Relaxed structures from a DFT study of cleavage through a sheet of interstitial He in the (111) plane of Cu (Fm-3m); 4.52 He per nm² or 1 per 4 primitive cells of the plane, neutral cell, cut between atomic planes 2.06 Å apart

They can include metastable forms, forms that only their symmetry keeps from distorting, and reference structures, such as a clean host or a free molecule. Many lattices were held, and may come from another functional. Learned potentials proposed many of the starting structures, and made any amorphous part.

A slab (28 Cu and 1 He atoms), relaxed in r2SCAN with the first 4 atoms held:
29
Lattice="5.0534 0 0 2.5267 4.3764 0 0 0 24.9" pbc="T T F"
Cu 1.263 0.729 12.439
Cu 3.79 0.729 12.439
Cu 2.527 2.918 12.439
Cu 5.053 2.918 12.439
Cu 1.26 0.73 6.291
Cu 3.786 0.73 6.29
Cu 2.521 2.919 6.289
Cu 5.047 2.918 6.288
Cu 2.517 1.458 8.335
Cu 5.048 1.46 8.334
Cu 3.779 3.642 8.334
Cu 6.307 3.651 8.331
Cu 2.523 0.002 10.382
Cu 5.051 0.006 10.382
Cu 3.787 2.19 10.384
Cu 6.316 2.196 10.382
Cu 2.533 1.456 14.494
Cu 5.062 1.457 14.497
Cu 3.794 3.643 14.496
Cu 6.321 3.646 14.496
Cu 1.266 2.182 16.545
Cu 3.79 2.184 16.545
Cu 2.528 4.372 16.545
Cu 5.055 4.37 16.544
Cu 1.263 0.725 18.589
Cu 3.79 0.727 18.589
Cu 2.527 2.914 18.589
Cu 5.054 2.913 18.589
He 1.884 1.149 22.3

A periodic cell of the crystal with a sheet of the guest (28 Cu and 1 He atoms), relaxed in r2SCAN with its height free:
29
Lattice="5.0534 0 0 2.5267 4.3764 0 -2.5267 -1.4588 14.9401" pbc="T T T"
He 5.115 4.3 0.087
Cu 2.544 2.9 1.083
Cu 1.203 0.759 1.316
Cu 3.881 0.763 1.341
Cu 5.066 2.811 1.357
Cu 2.541 1.455 3.309
Cu 3.796 3.629 3.312
Cu 6.342 3.629 3.317
Cu 5.072 1.442 3.423
Cu 0.016 -0.026 5.413
Cu 2.542 -0.014 5.387
Cu 1.289 2.179 5.412
Cu 3.797 2.179 5.41
Cu 1.281 0.713 7.461
Cu 3.8 0.713 7.459
Cu 2.541 2.903 7.492
Cu 5.067 2.908 7.459
Cu -1.263 -0.737 9.541
Cu 1.289 -0.737 9.544
Cu 0.011 1.446 9.494
Cu 2.54 1.431 9.544
Cu 0.011 0.032 11.545
Cu 1.236 2.153 11.549
Cu 3.837 2.154 11.56
Cu 2.538 -0.013 11.744
Cu 2.523 2.92 13.326
Cu 1.267 0.718 13.843
Cu 3.805 0.713 13.849
Cu 5.068 2.906 13.854

A periodic cell of the crystal with a sheet of the guest (28 Cu and 1 He atoms), relaxed in r2SCAN with its height free:
29
Lattice="5.0534 0 0 2.5267 4.3764 0 -2.5267 -1.4588 14.9263" pbc="T T T"
Cu 3.757 0.751 1.094
Cu 2.503 2.923 1.098
Cu 5.031 2.934 1.075
Cu 1.267 0.765 1.603
Cu 6.278 3.661 3.195
Cu 2.532 1.497 3.4
Cu 4.982 1.494 3.369
Cu 3.754 3.621 3.371
Cu -0.046 0.008 5.385
Cu 2.503 0.006 5.392
Cu 1.227 2.216 5.393
Cu 3.76 2.205 5.436
Cu 1.232 0.743 7.441
Cu 3.76 0.74 7.469
Cu 2.494 2.934 7.469
Cu 5.027 2.934 7.475
Cu -1.287 -0.716 9.544
Cu 1.235 -0.706 9.522
Cu -0.018 1.464 9.522
Cu 2.49 1.465 9.514
Cu 3.757 2.193 11.508
Cu -0.018 0.014 11.634
Cu 2.495 0.019 11.61
Cu 1.244 2.188 11.61
Cu 4.939 2.874 13.543
Cu 3.76 0.822 13.622
Cu 2.573 2.881 13.623
Cu 1.227 0.732 13.838
He -1.416 -0.791 14.834
